Relaxed structures from a DFT study of Al on Si's site at the threading edge (a-type) dislocation in SiC (P63mc)

They can include metastable forms and reference structures, such as a clean host or a free molecule. Learned potentials proposed many of the starting structures, and made any amorphous part.

Carriers that the clean core traps (240 C and 240 Si atoms, charge +1, net moment 1 μB), relaxed in r2SCAN:
480
Lattice="13.9724 -16.1839 0.0157 16.7774 16.1839 -0.0009 0 0 10.0766" pbc="T T T"
Si 3.009 -3.272 0.006
Si 8.902 -3.332 0.009
Si 11.85 -3.201 0.008
Si 9.945 -0.524 0.008
Si 12.958 -0.447 0.006
Si 16.016 -0.388 0.009
Si 23.341 -0.292 0.01
Si 4.05 2.11 0.011
Si 7.649 2.1 0.024
Si 10.848 2.243 0.004
Si 9.009 4.916 0.002
Si 16.812 13.044 0
Si 4.806 -0.774 0.076
Si 7.112 -0.802 0.112
Si 19.163 -0.26 0.056
C 5.958 -3.475 1.849
C 19.724 2.581 1.847
C 14.845 -13.966 1.9
C 10.429 -11.253 1.889
C 13.497 -11.276 1.898
C 16.63 -11.31 1.908
C 8.999 -8.598 1.883
C 12.038 -8.607 1.893
C 15.118 -8.588 1.901
C 18.235 -8.56 1.907
C 21.333 -8.533 1.91
C 7.484 -6.013 1.876
C 10.504 -5.965 1.887
C 13.53 -5.905 1.896
C 16.618 -5.843 1.899
C 19.761 -5.717 1.912
C 22.894 -5.741 1.905
C 8.907 -3.366 1.885
C 3.022 -3.267 1.887
C 11.852 -3.225 1.897
C 14.886 -3.166 1.899
C 18.018 -3.056 1.903
C 24.613 -3.073 1.902
C 21.374 -2.906 1.893
C 7.296 -0.759 1.937
C 4.676 -0.683 1.927
C 1.835 -0.494 1.875
C 10.034 -0.545 1.887
C 12.972 -0.457 1.892
C 15.985 -0.393 1.898
C 26.523 -0.413 1.899
C 29.587 -0.445 1.898
C 23.416 -0.305 1.901
C 18.965 -0.146 1.887
C 4.108 2.098 1.897
C 7.507 2.06 1.905
C 10.777 2.215 1.895
C 28.515 2.25 1.892
C 13.88 2.298 1.885
C 25.492 2.304 1.88
C 16.854 2.395 1.867
C 22.597 2.482 1.853
C 5.821 4.819 1.894
C 8.978 4.891 1.902
C 12.102 4.977 1.892
C 15.158 5.036 1.883
C 24.196 5.024 1.875
C 18.153 5.108 1.874
C 21.182 5.13 1.878
C 22.724 7.644 1.877
C 10.468 7.68 1.893
C 13.563 7.7 1.887
C 16.611 7.717 1.882
C 19.651 7.688 1.878
C 21.2 10.212 1.874
C 18.177 10.328 1.882
C 12.055 10.39 1.887
C 15.138 10.377 1.885
C 16.818 13.03 1.886
C 13.763 13.063 1.886
Si 13.213 -14.86 2.527
Si 11.923 -12.162 2.525
Si 15.02 -12.183 2.524
Si 10.501 -9.493 2.524
Si 13.566 -9.495 2.526
Si 16.672 -9.492 2.527
Si 19.79 -9.505 2.527
Si 9 -6.862 2.523
Si 5.948 -6.822 2.521
Si 12.029 -6.839 2.525
Si 15.093 -6.787 2.526
Si 18.213 -6.71 2.528
Si 21.324 -6.672 2.53
Si 4.45 -4.252 2.515
Si 7.454 -4.297 2.516
Si 10.42 -4.214 2.522
Si 13.409 -4.121 2.525
Si 16.505 -4.038 2.526
Si 26.141 -4.006 2.531
Si 22.969 -3.916 2.534
Si 19.715 -3.842 2.538
Si 5.977 -1.774 2.511
Si 8.727 -1.621 2.522
Si 3.19 -1.506 2.534
Si 11.569 -1.44 2.521
Si 14.558 -1.379 2.516
Si 17.667 -1.269 2.505
Si 24.906 -1.304 2.537
Si 28.002 -1.348 2.531
Si 5.715 0.974 2.471
Si 9.283 1.177 2.506
Si 2.372 1.255 2.506
Si 12.436 1.32 2.514
Si 15.469 1.389 2.509
Si 26.929 1.358 2.526
Si 18.393 1.531 2.488
Si 23.939 1.452 2.528
Si 4.211 3.915 2.502
Si 7.421 3.897 2.502
Si 10.592 4.02 2.512
Si 13.68 4.091 2.515
Si 25.653 4.073 2.521
Si 16.697 4.161 2.51
Si 22.661 4.229 2.524
Si 19.675 4.293 2.522
Si 8.928 6.728 2.516
Si 12.034 6.782 2.517
Si 15.1 6.811 2.517
Si 18.128 6.844 2.519
Si 21.182 6.846 2.522
Si 24.234 6.762 2.521
Si 19.666 9.413 2.52
Si 10.479 9.502 2.516
Si 13.588 9.485 2.517
Si 16.64 9.471 2.519
Si 15.259 12.147 2.518
Si 18.269 12.078 2.521
Si 17.063 14.804 2.516
Si 21.805 -1.165 2.596
Si 21.122 1.784 2.621
C 5.956 -1.864 4.328
C 13.262 -14.866 4.426
C 11.944 -12.17 4.42
C 15.038 -12.187 4.424
C 10.508 -9.503 4.415
C 13.575 -9.501 4.422
C 16.678 -9.493 4.429
C 19.793 -9.517 4.435
C 9.002 -6.875 4.406
C 12.028 -6.852 4.416
C 5.944 -6.835 4.401
C 15.09 -6.794 4.426
C 18.216 -6.713 4.435
C 21.326 -6.68 4.438
C 4.443 -4.282 4.387
C 7.455 -4.329 4.391
C 10.416 -4.241 4.405
C 13.389 -4.136 4.419
C 16.489 -4.046 4.43
C 26.161 -4.013 4.432
C 22.97 -3.923 4.446
C 19.725 -3.824 4.444
C 8.752 -1.699 4.402
C 3.234 -1.528 4.408
C 11.524 -1.468 4.415
C 14.497 -1.406 4.412
C 28.06 -1.36 4.424
C 17.588 -1.318 4.397
C 24.977 -1.307 4.422
C 21.951 -1.234 4.403
C 5.66 1.056 4.417
C 9.259 1.177 4.423
C 2.411 1.258 4.417
C 12.383 1.308 4.419
C 26.98 1.346 4.419
C 15.409 1.379 4.414
C 23.99 1.427 4.409
C 18.314 1.557 4.399
C 21.149 1.648 4.383
C 4.215 3.924 4.412
C 7.412 3.87 4.416
C 10.578 4.009 4.416
C 13.66 4.077 4.415
C 25.668 4.06 4.415
C 16.677 4.153 4.408
C 22.673 4.208 4.4
C 19.667 4.256 4.4
C 8.922 6.713 4.419
C 12.029 6.771 4.417
C 15.095 6.801 4.411
C 18.125 6.829 4.403
C 21.178 6.83 4.399
C 24.237 6.754 4.406
C 19.663 9.399 4.398
C 10.48 9.493 4.421
C 13.594 9.477 4.414
C 16.647 9.462 4.406
C 15.283 12.136 4.41
C 18.286 12.066 4.4
C 17.116 14.788 4.411
Si 14.88 -13.971 5.048
Si 10.446 -11.261 5.045
Si 13.513 -11.283 5.045
Si 16.637 -11.316 5.041
Si 9.002 -8.604 5.043
Si 12.042 -8.616 5.044
Si 15.118 -8.597 5.045
Si 18.236 -8.574 5.047
Si 21.332 -8.55 5.049
Si 7.479 -6.032 5.042
Si 10.497 -5.982 5.044
Si 13.518 -5.919 5.044
Si 16.607 -5.856 5.047
Si 19.759 -5.739 5.048
Si 5.953 -3.522 5.046
Si 8.895 -3.423 5.049
Si 3.048 -3.283 5.035
Si 11.819 -3.244 5.043
Si 14.848 -3.183 5.045
Si 4.79 -0.702 5.002
Si 12.888 -0.469 5.049
Si 26.607 -0.42 5.047
Si 23.527 -0.317 5.035
Si 7.494 2.016 5.039
Si 4.109 2.111 5.023
Si 10.745 2.209 5.04
Si 28.557 2.241 5.048
Si 13.83 2.29 5.044
Si 25.534 2.293 5.049
Si 19.734 2.526 5.049
Si 22.618 2.461 5.039
Si 5.819 4.805 5.032
Si 8.966 4.866 5.029
Si 12.087 4.966 5.035
Si 15.141 5.031 5.039
Si 24.206 5.021 5.043
Si 18.15 5.097 5.042
Si 21.181 5.11 5.034
Si 22.72 7.633 5.04
Si 10.467 7.664 5.035
Si 13.563 7.692 5.037
Si 16.613 7.71 5.038
Si 19.651 7.68 5.038
Si 21.198 10.198 5.04
Si 18.188 10.321 5.036
Si 12.069 10.382 5.037
Si 15.153 10.369 5.037
Si 16.853 13.021 5.036
Si 13.803 13.056 5.034
Si 22.903 -5.762 5.054
Si 17.992 -3.079 5.054
Si 24.652 -3.076 5.052
Si 21.403 -2.937 5.078
Si 7.266 -1.022 5.099
Si 9.957 -0.562 5.064
Si 1.915 -0.504 5.057
Si 29.659 -0.453 5.053
Si 15.847 -0.377 5.053
Si 18.617 -0.071 5.132
Si 16.792 2.409 5.054
C 14.867 -13.967 6.942
C 13.505 -11.271 6.934
C 16.629 -11.307 6.937
C 10.44 -11.248 6.93
C 9.006 -8.58 6.923
C 12.04 -8.598 6.931
C 15.116 -8.587 6.938
C 18.235 -8.574 6.945
C 21.333 -8.545 6.947
C 7.485 -6 6.916
C 10.495 -5.948 6.925
C 13.521 -5.898 6.934
C 16.613 -5.848 6.943
C 19.752 -5.739 6.947
C 5.953 -3.499 6.907
C 8.87 -3.351 6.915
C 3.041 -3.28 6.904
C 11.815 -3.22 6.927
C 14.86 -3.165 6.934
C 18.001 -3.071 6.945
C 24.6 -3.063 6.947
C 5.132 -0.784 6.876
C 6.77 -0.807 6.89
C 2.036 -0.509 6.939
C 9.804 -0.549 6.941
C 12.866 -0.466 6.934
C 29.679 -0.451 6.941
C 15.903 -0.408 6.93
C 26.601 -0.42 6.936
C 18.936 -0.31 6.9
C 23.554 -0.335 6.911
C 4.108 2.115 6.927
C 7.584 2.091 6.937
C 10.793 2.23 6.935
C 28.543 2.247 6.936
C 13.872 2.296 6.934
C 25.521 2.301 6.933
C 16.861 2.37 6.933
C 22.632 2.544 6.896
C 19.741 2.575 6.903
C 5.83 4.799 6.933
C 8.994 4.903 6.924
C 12.108 4.987 6.927
C 15.163 5.035 6.925
C 18.159 5.116 6.917
C 24.208 5.053 6.92
C 21.182 5.17 6.9
C 10.469 7.686 6.93
C 13.567 7.706 6.927
C 16.615 7.725 6.92
C 19.648 7.708 6.913
C 22.724 7.668 6.915
C 21.197 10.222 6.912
C 18.183 10.337 6.915
C 12.054 10.399 6.93
C 15.147 10.385 6.923
C 16.848 13.032 6.919
C 13.78 13.066 6.923
C 22.88 -5.731 6.952
C 21.308 -2.87 6.967
Si 4.579 -2.493 7.546
Si 22.331 0.845 7.538
Si 20.116 0.897 7.55
Si 21.198 3.48 7.549
Si 16.522 -13.11 7.57
Si 13.359 -13.049 7.568
Si 11.991 -10.369 7.565
Si 15.083 -10.39 7.566
Si 18.228 -10.431 7.568
Si 8.967 -10.314 7.564
Si 7.49 -7.713 7.562
Si 10.522 -7.703 7.564
Si 13.567 -7.691 7.565
Si 16.661 -7.672 7.566
Si 19.776 -7.612 7.568
Si 22.876 -7.587 7.571
Si 5.957 -5.182 7.563
Si 8.962 -5.096 7.567
Si 11.966 -5.005 7.563
Si 15.021 -4.967 7.564
Si 18.132 -4.891 7.566
Si 24.491 -4.864 7.567
Si 21.31 -4.778 7.573
Si 7.341 -2.546 7.57
Si 10.244 -2.33 7.565
Si 13.253 -2.257 7.563
Si 16.325 -2.202 7.564
Si 26.26 -2.191 7.566
Si 19.51 -2.079 7.56
Si 23.08 -2.079 7.567
Si 3.757 0.341 7.567
Si 8.086 0.338 7.587
Si 0.562 0.446 7.56
Si 11.227 0.454 7.571
Si 14.28 0.519 7.572
Si 25.163 0.538 7.567
Si 28.212 0.48 7.57
Si 17.269 0.615 7.587
Si 5.838 2.928 7.57
Si 9.122 3.094 7.559
Si 12.273 3.196 7.562
Si 27.077 3.173 7.567
Si 15.311 3.265 7.568
Si 24.133 3.325 7.56
Si 18.252 3.392 7.562
Si 7.387 5.775 7.555
Si 10.518 5.864 7.555
Si 13.612 5.921 7.558
Si 16.641 5.977 7.559
Si 19.661 5.996 7.559
Si 22.717 5.957 7.56
Si 21.19 8.511 7.559
Si 12.021 8.599 7.555
Si 15.098 8.615 7.557
Si 18.143 8.595 7.556
Si 19.729 11.16 7.556
Si 13.636 11.287 7.554
Si 16.705 11.264 7.555
Si 18.424 13.902 7.555
Si 15.383 13.96 7.553
C 8.954 -10.31 9.446
C 7.492 -7.698 9.442
C 5.962 -5.152 9.434
C 8.98 -5.078 9.449
C 4.522 -2.478 9.429
C 7.4 -2.503 9.436
C 3.566 0.369 9.435
C 8.287 0.378 9.443
C 20.406 0.889 9.431
C 22.038 0.855 9.428
C 15.361 3.276 9.447
C 24.097 3.325 9.432
C 18.294 3.39 9.427
C 21.2 3.526 9.415
C 16.655 5.98 9.443
C 19.664 6.011 9.437
C 22.72 5.973 9.437
C 21.195 8.522 9.44
C 15.096 8.621 9.449
C 18.139 8.601 9.444
C 19.715 11.165 9.445
C 16.687 11.273 9.449
C 18.373 13.914 9.446
C 15.332 13.968 9.448
C 14.433 -15.725 9.46
C 16.492 -13.1 9.473
C 13.319 -13.039 9.463
C 11.977 -10.361 9.457
C 15.072 -10.381 9.467
C 18.229 -10.429 9.474
C 10.523 -7.695 9.452
C 13.569 -7.679 9.461
C 16.665 -7.662 9.468
C 19.776 -7.596 9.475
C 22.877 -7.577 9.475
C 11.984 -4.987 9.458
C 15.041 -4.95 9.463
C 18.147 -4.872 9.468
C 24.476 -4.855 9.468
C 21.312 -4.769 9.477
C 10.298 -2.305 9.454
C 13.309 -2.238 9.459
C 16.383 -2.181 9.465
C 26.208 -2.185 9.466
C 19.572 -2.057 9.479
C 23.024 -2.082 9.47
C 11.344 0.476 9.452
C 14.389 0.532 9.458
C 25.027 0.548 9.462
C 28.124 0.488 9.462
C 17.443 0.609 9.453
C 5.844 2.888 9.468
C 9.158 3.112 9.466
C 12.318 3.211 9.458
C 27.036 3.184 9.452
C 7.39 5.781 9.462
C 10.531 5.877 9.459
C 13.628 5.931 9.452
C 12.019 8.608 9.454
C 13.617 11.295 9.45
Si 14.816 -13.962 10.087
Si 13.484 -11.264 10.085
Si 16.612 -11.302 10.088
Si 10.42 -11.238 10.082
Si 8.998 -8.572 10.081
Si 12.035 -8.59 10.083
Si 15.111 -8.58 10.084
Si 18.233 -8.57 10.085
Si 21.333 -8.538 10.088
Si 7.485 -5.977 10.081
Si 10.503 -5.94 10.082
Si 13.531 -5.887 10.082
Si 16.621 -5.838 10.081
Si 19.751 -5.739 10.087
Si 22.884 -5.733 10.082
Si 5.954 -3.435 10.064
Si 14.894 -3.149 10.082
Si 18.034 -3.052 10.079
Si 24.577 -3.051 10.08
Si 21.319 -2.905 10.065
Si 1.905 -0.497 10.069
Si 26.501 -0.406 10.086
Si 29.596 -0.441 10.087
Si 13.93 2.311 10.077
Si 25.466 2.315 10.077
Si 28.492 2.255 10.083
Si 16.927 2.384 10.068
Si 22.569 2.533 10.058
Si 19.815 2.568 10.057
Si 5.83 4.798 10.072
Si 12.129 4.999 10.076
Si 15.184 5.049 10.075
Si 18.183 5.122 10.074
Si 24.189 5.054 10.075
Si 21.187 5.192 10.082
Si 10.476 7.693 10.073
Si 13.571 7.716 10.074
Si 16.619 7.731 10.076
Si 19.653 7.724 10.078
Si 22.729 7.682 10.078
Si 21.202 10.244 10.078
Si 18.173 10.343 10.077
Si 12.048 10.407 10.07
Si 15.137 10.393 10.074
Si 13.749 13.077 10.072

Carriers that the clean core traps (240 C and 240 Si atoms, charge -1, net moment 1 μB), relaxed in r2SCAN:
480
Lattice="13.9724 -16.1839 0.0157 16.7774 16.1839 -0.0009 0 0 10.0766" pbc="T T T"
Si 3.009 -3.273 0.006
Si 8.904 -3.334 0.009
Si 11.853 -3.2 0.008
Si 24.573 -3.048 0.013
Si 9.947 -0.524 0.007
Si 16.022 -0.381 0.008
Si 26.501 -0.405 0.015
Si 23.349 -0.293 0.029
Si 4.05 2.112 0.009
Si 7.648 2.1 0.022
Si 21.184 5.18 0.012
Si 19.652 7.717 0.004
Si 16.812 13.044 0.001
Si 13.746 13.079 -0.002
Si 4.808 -0.774 0.077
Si 7.113 -0.804 0.112
Si 19.152 -0.246 0.074
C 14.847 -13.964 1.899
C 10.426 -11.254 1.89
C 13.496 -11.274 1.898
C 16.629 -11.307 1.907
C 8.994 -8.602 1.885
C 12.037 -8.607 1.893
C 15.117 -8.585 1.9
C 18.235 -8.556 1.906
C 21.332 -8.532 1.909
C 7.483 -6.015 1.877
C 10.502 -5.968 1.888
C 13.53 -5.905 1.895
C 16.619 -5.838 1.899
C 19.763 -5.71 1.911
C 22.895 -5.739 1.907
C 5.958 -3.476 1.851
C 8.907 -3.369 1.885
C 3.025 -3.267 1.888
C 11.85 -3.227 1.896
C 14.883 -3.165 1.897
C 24.619 -3.077 1.908
C 18.016 -3.045 1.904
C 21.378 -2.888 1.898
C 7.298 -0.764 1.936
C 4.678 -0.682 1.927
C 1.84 -0.494 1.875
C 10.03 -0.547 1.886
C 12.961 -0.456 1.89
C 15.96 -0.391 1.894
C 26.549 -0.415 1.901
C 29.599 -0.445 1.898
C 23.49 -0.314 1.899
C 18.898 -0.118 1.89
C 4.106 2.1 1.896
C 7.502 2.059 1.904
C 10.771 2.215 1.893
C 28.517 2.25 1.893
C 13.873 2.3 1.882
C 25.495 2.304 1.883
C 16.837 2.408 1.862
C 22.573 2.455 1.875
C 19.737 2.559 1.855
C 5.819 4.821 1.893
C 8.975 4.89 1.9
C 12.099 4.977 1.891
C 15.153 5.041 1.882
C 24.184 5.013 1.882
C 18.157 5.103 1.876
C 21.18 5.122 1.882
C 22.722 7.64 1.879
C 10.467 7.678 1.892
C 13.561 7.7 1.887
C 16.611 7.716 1.883
C 19.652 7.686 1.881
C 21.201 10.211 1.876
C 18.179 10.327 1.884
C 12.057 10.388 1.888
C 15.139 10.376 1.886
C 16.821 13.029 1.888
C 13.768 13.061 1.889
Si 13.211 -14.86 2.527
Si 11.918 -12.163 2.525
Si 15.018 -12.181 2.523
Si 10.497 -9.497 2.525
Si 13.566 -9.493 2.526
Si 16.673 -9.486 2.525
Si 19.79 -9.5 2.525
Si 8.999 -6.868 2.524
Si 5.947 -6.829 2.523
Si 12.03 -6.84 2.525
Si 15.097 -6.78 2.525
Si 18.219 -6.697 2.526
Si 21.327 -6.662 2.53
Si 4.45 -4.255 2.516
Si 7.455 -4.3 2.516
Si 10.422 -4.217 2.522
Si 13.413 -4.118 2.524
Si 16.513 -4.024 2.525
Si 26.137 -4.006 2.534
Si 22.955 -3.894 2.546
Si 19.729 -3.812 2.539
Si 5.978 -1.775 2.511
Si 8.728 -1.625 2.521
Si 3.193 -1.506 2.534
Si 11.568 -1.44 2.521
Si 14.553 -1.374 2.517
Si 24.921 -1.302 2.54
Si 28.01 -1.347 2.532
Si 17.651 -1.25 2.52
Si 5.71 0.978 2.471
Si 9.283 1.176 2.505
Si 2.371 1.256 2.505
Si 12.436 1.32 2.513
Si 15.469 1.39 2.511
Si 23.932 1.443 2.527
Si 26.924 1.354 2.528
Si 18.38 1.55 2.492
Si 4.21 3.919 2.5
Si 7.419 3.899 2.5
Si 10.591 4.02 2.51
Si 13.68 4.09 2.513
Si 25.644 4.066 2.523
Si 16.694 4.161 2.51
Si 22.644 4.187 2.53
Si 19.682 4.261 2.525
Si 8.927 6.73 2.515
Si 24.227 6.747 2.523
Si 12.033 6.781 2.516
Si 15.099 6.81 2.517
Si 18.129 6.834 2.52
Si 21.181 6.832 2.525
Si 19.666 9.407 2.522
Si 10.476 9.504 2.517
Si 13.586 9.485 2.518
Si 16.64 9.468 2.52
Si 15.258 12.146 2.519
Si 18.269 12.076 2.522
Si 17.067 14.804 2.516
Si 21.828 -1.09 2.629
Si 21.098 1.581 2.609
C 5.96 -1.864 4.328
C 13.259 -14.865 4.427
C 11.941 -12.17 4.421
C 15.036 -12.185 4.424
C 10.506 -9.505 4.416
C 13.574 -9.499 4.422
C 16.678 -9.49 4.428
C 19.792 -9.516 4.434
C 9.002 -6.878 4.407
C 12.029 -6.852 4.416
C 5.945 -6.835 4.403
C 15.093 -6.788 4.425
C 18.218 -6.708 4.434
C 21.328 -6.683 4.437
C 4.445 -4.282 4.388
C 7.456 -4.33 4.393
C 10.418 -4.243 4.406
C 13.392 -4.133 4.419
C 16.495 -4.032 4.43
C 26.166 -4.016 4.435
C 19.735 -3.819 4.443
C 8.756 -1.702 4.401
C 3.237 -1.527 4.408
C 11.529 -1.467 4.415
C 14.509 -1.397 4.414
C 28.065 -1.358 4.426
C 17.607 -1.273 4.411
C 21.956 -1.263 4.398
C 24.984 -1.307 4.429
C 5.653 1.057 4.416
C 9.256 1.175 4.422
C 2.408 1.26 4.416
C 12.379 1.308 4.418
C 26.972 1.346 4.422
C 15.404 1.376 4.414
C 23.968 1.418 4.412
C 18.298 1.589 4.393
C 21.085 1.634 4.406
C 4.213 3.926 4.411
C 7.409 3.87 4.414
C 10.575 4.007 4.415
C 13.658 4.074 4.414
C 25.661 4.055 4.417
C 16.668 4.161 4.408
C 22.66 4.195 4.407
C 19.653 4.287 4.401
C 8.922 6.712 4.418
C 24.234 6.748 4.409
C 12.03 6.765 4.416
C 15.092 6.804 4.412
C 18.117 6.84 4.404
C 21.178 6.833 4.403
C 19.664 9.4 4.4
C 10.489 9.477 4.422
C 13.596 9.477 4.415
C 16.646 9.466 4.408
C 15.285 12.138 4.411
C 18.288 12.067 4.402
C 17.119 14.789 4.412
C 22.985 -3.963 4.454
Si 14.874 -13.971 5.047
Si 10.435 -11.267 5.045
Si 13.508 -11.283 5.044
Si 16.635 -11.311 5.04
Si 8.996 -8.611 5.044
Si 12.039 -8.617 5.044
Si 15.119 -8.591 5.043
Si 18.237 -8.564 5.044
Si 21.332 -8.543 5.046
Si 7.479 -6.035 5.043
Si 10.497 -5.985 5.044
Si 13.521 -5.914 5.043
Si 16.614 -5.841 5.045
Si 19.765 -5.718 5.042
Si 5.955 -3.523 5.046
Si 8.898 -3.425 5.049
Si 3.049 -3.283 5.035
Si 11.824 -3.243 5.042
Si 14.856 -3.172 5.042
Si 24.644 -3.078 5.049
Si 18.006 -3.042 5.046
Si 4.793 -0.7 5.002
Si 12.906 -0.47 5.045
Si 15.91 -0.388 5.04
Si 26.597 -0.426 5.046
Si 23.483 -0.346 5.025
Si 18.856 -0.058 5.031
Si 7.495 2.017 5.038
Si 4.105 2.114 5.022
Si 10.748 2.208 5.038
Si 28.545 2.238 5.047
Si 13.838 2.283 5.041
Si 25.507 2.281 5.047
Si 16.796 2.404 5.048
Si 22.565 2.429 5.031
Si 19.716 2.553 5.032
Si 5.818 4.809 5.03
Si 8.967 4.868 5.027
Si 12.091 4.962 5.033
Si 15.141 5.031 5.037
Si 24.19 5.005 5.044
Si 18.142 5.103 5.04
Si 21.174 5.105 5.033
Si 22.718 7.628 5.042
Si 10.472 7.661 5.033
Si 13.563 7.692 5.036
Si 16.61 7.712 5.038
Si 19.649 7.677 5.039
Si 21.198 10.196 5.041
Si 18.188 10.32 5.037
Si 12.069 10.382 5.037
Si 15.152 10.371 5.037
Si 16.852 13.021 5.036
Si 13.8 13.057 5.035
Si 22.913 -5.767 5.051
Si 21.443 -2.909 5.053
Si 7.273 -1.025 5.098
Si 9.964 -0.564 5.063
Si 1.915 -0.503 5.057
Si 29.657 -0.454 5.054
C 14.865 -13.966 6.941
C 13.503 -11.27 6.934
C 16.627 -11.304 6.935
C 10.437 -11.25 6.931
C 9.004 -8.583 6.925
C 12.039 -8.598 6.931
C 15.116 -8.583 6.937
C 18.235 -8.57 6.943
C 21.333 -8.544 6.946
C 7.485 -6.002 6.918
C 10.495 -5.949 6.926
C 13.522 -5.897 6.934
C 16.616 -5.842 6.942
C 19.755 -5.734 6.945
C 5.954 -3.5 6.908
C 8.872 -3.352 6.915
C 3.042 -3.28 6.905
C 11.816 -3.219 6.926
C 14.863 -3.162 6.933
C 18.007 -3.062 6.943
C 24.603 -3.064 6.948
C 5.133 -0.784 6.875
C 6.773 -0.809 6.889
C 2.038 -0.508 6.939
C 9.806 -0.549 6.94
C 12.869 -0.465 6.932
C 29.682 -0.45 6.942
C 15.909 -0.407 6.924
C 26.605 -0.42 6.938
C 18.938 -0.297 6.882
C 23.557 -0.338 6.914
C 4.106 2.116 6.925
C 7.583 2.091 6.936
C 10.791 2.23 6.934
C 28.541 2.247 6.936
C 13.87 2.295 6.931
C 25.516 2.299 6.933
C 16.858 2.37 6.93
C 22.624 2.539 6.898
C 19.734 2.584 6.903
C 5.829 4.801 6.931
C 8.992 4.903 6.923
C 12.106 4.986 6.926
C 15.16 5.036 6.925
C 24.204 5.049 6.923
C 18.154 5.12 6.918
C 21.18 5.169 6.904
C 10.469 7.683 6.93
C 13.565 7.706 6.927
C 16.612 7.727 6.921
C 19.647 7.708 6.914
C 22.723 7.666 6.917
C 21.197 10.221 6.914
C 18.183 10.337 6.917
C 12.056 10.397 6.931
C 15.147 10.386 6.925
C 16.849 13.033 6.92
C 13.782 13.067 6.925
C 22.884 -5.737 6.953
C 21.32 -2.872 6.96
Si 4.58 -2.493 7.546
Si 22.327 0.838 7.543
Si 20.114 0.899 7.547
Si 16.52 -13.108 7.569
Si 13.353 -13.049 7.567
Si 11.986 -10.371 7.565
Si 15.081 -10.387 7.564
Si 18.228 -10.425 7.566
Si 8.959 -10.321 7.566
Si 7.487 -7.718 7.564
Si 10.519 -7.706 7.565
Si 13.566 -7.689 7.564
Si 16.662 -7.663 7.564
Si 19.778 -7.6 7.565
Si 22.877 -7.582 7.572
Si 5.957 -5.185 7.564
Si 8.963 -5.099 7.568
Si 11.968 -5.005 7.563
Si 15.026 -4.96 7.563
Si 18.139 -4.875 7.563
Si 24.489 -4.861 7.568
Si 21.316 -4.761 7.57
Si 7.343 -2.548 7.57
Si 10.248 -2.331 7.564
Si 13.259 -2.254 7.561
Si 16.335 -2.191 7.56
Si 26.254 -2.191 7.568
Si 19.519 -2.051 7.551
Si 23.076 -2.076 7.57
Si 3.757 0.342 7.566
Si 8.089 0.338 7.586
Si 0.56 0.446 7.56
Si 11.234 0.453 7.568
Si 14.296 0.516 7.564
Si 25.155 0.532 7.565
Si 28.207 0.478 7.57
Si 17.301 0.602 7.56
Si 5.838 2.931 7.568
Si 9.124 3.095 7.557
Si 12.277 3.194 7.559
Si 27.067 3.168 7.566
Si 15.317 3.259 7.563
Si 24.119 3.314 7.563
Si 18.25 3.388 7.563
Si 21.191 3.471 7.554
Si 7.387 5.78 7.552
Si 10.52 5.865 7.554
Si 13.613 5.92 7.557
Si 22.712 5.949 7.563
Si 16.64 5.974 7.56
Si 19.658 5.989 7.561
Si 21.188 8.507 7.56
Si 12.02 8.6 7.556
Si 15.097 8.614 7.557
Si 18.142 8.591 7.558
Si 19.728 11.158 7.557
Si 13.634 11.288 7.555
Si 16.704 11.263 7.556
Si 18.424 13.902 7.555
Si 15.381 13.96 7.554
C 8.948 -10.314 9.449
C 7.49 -7.7 9.444
C 5.961 -5.153 9.436
C 8.979 -5.08 9.45
C 4.523 -2.478 9.429
C 7.4 -2.505 9.435
C 3.569 0.37 9.435
C 8.284 0.377 9.442
C 11.341 0.476 9.449
C 17.438 0.615 9.439
C 22.038 0.846 9.437
C 20.406 0.887 9.434
C 15.356 3.279 9.443
C 24.089 3.318 9.438
C 18.292 3.391 9.429
C 21.199 3.52 9.421
C 16.653 5.98 9.445
C 19.662 6.009 9.44
C 22.717 5.97 9.44
C 21.194 8.521 9.442
C 15.095 8.621 9.45
C 18.139 8.6 9.446
C 19.715 11.165 9.446
C 16.688 11.273 9.45
C 18.375 13.914 9.447
C 15.335 13.968 9.449
C 14.438 -15.724 9.459
C 16.492 -13.098 9.472
C 13.319 -13.038 9.462
C 11.974 -10.361 9.457
C 15.071 -10.379 9.466
C 18.228 -10.426 9.473
C 10.521 -7.697 9.453
C 13.567 -7.678 9.461
C 16.665 -7.658 9.467
C 19.776 -7.593 9.473
C 22.876 -7.578 9.475
C 11.983 -4.988 9.458
C 15.041 -4.948 9.461
C 18.149 -4.866 9.467
C 24.477 -4.856 9.47
C 21.314 -4.766 9.477
C 10.297 -2.306 9.453
C 13.307 -2.238 9.458
C 16.382 -2.178 9.463
C 26.211 -2.185 9.469
C 23.029 -2.083 9.475
C 19.572 -2.047 9.48
C 14.385 0.534 9.453
C 25.037 0.549 9.46
C 28.13 0.489 9.462
C 5.842 2.889 9.466
C 9.155 3.111 9.465
C 12.315 3.212 9.455
C 27.034 3.183 9.453
C 7.388 5.781 9.46
C 10.529 5.876 9.458
C 13.624 5.932 9.451
C 12.018 8.608 9.454
C 13.617 11.295 9.452
Si 14.814 -13.96 10.086
Si 13.482 -11.264 10.084
Si 16.612 -11.299 10.086
Si 10.415 -11.242 10.083
Si 8.994 -8.579 10.083
Si 12.034 -8.591 10.083
Si 15.113 -8.575 10.083
Si 18.235 -8.563 10.084
Si 21.333 -8.533 10.087
Si 7.484 -5.981 10.082
Si 10.503 -5.942 10.082
Si 13.534 -5.884 10.081
Si 16.627 -5.828 10.08
Si 19.756 -5.728 10.088
Si 22.881 -5.726 10.086
Si 5.954 -3.437 10.065
Si 14.9 -3.142 10.082
Si 18.041 -3.037 10.082
Si 21.317 -2.891 10.081
Si 1.906 -0.497 10.069
Si 12.962 -0.445 10.082
Si 29.596 -0.441 10.088
Si 10.848 2.243 10.079
Si 13.932 2.31 10.074
Si 25.459 2.31 10.081
Si 28.488 2.254 10.084
Si 16.927 2.381 10.065
Si 22.559 2.518 10.085
Si 19.814 2.561 10.076
Si 5.829 4.802 10.07
Si 9.008 4.917 10.077
Si 12.127 4.999 10.075
Si 15.183 5.046 10.074
Si 24.181 5.042 10.082
Si 18.183 5.115 10.079
Si 10.474 7.694 10.073
Si 13.569 7.715 10.074
Si 16.618 7.728 10.077
Si 22.726 7.674 10.081
Si 21.201 10.239 10.079
Si 18.172 10.34 10.079
Si 12.044 10.409 10.072
Si 15.134 10.392 10.075
